Relaxed crystal structures

Ce3FeC3 (Cmcm), relaxed in r2SCAN:
{"group": "Cmcm", "cell": {"a": 8.472, "b": 10.175, "c": 5.323}, "sites": [["Ce", "4c", 0, 0.1162, 0.25], ["Ce", "8g", 0.2024, 0.3765, 0.25], ["Fe", "4c", 0, 0.6978, 0.25], ["C", "4c", 0, 0.8799, 0.25], ["C", "8g", 0.2056, 0.6329, 0.25]]}

Ce3FeC3 (P63/m), relaxed in r2SCAN:
{"group": "P6_3/m", "cell": {"a": 7.527, "c": 5.053}, "sites": [["Ce", "6h", 0.3663, 0.0853, 0.25], ["Fe", "2c", "1/3", "2/3", 0.25], ["C", "6h", 0.099, 0.6837, 0.25]]}
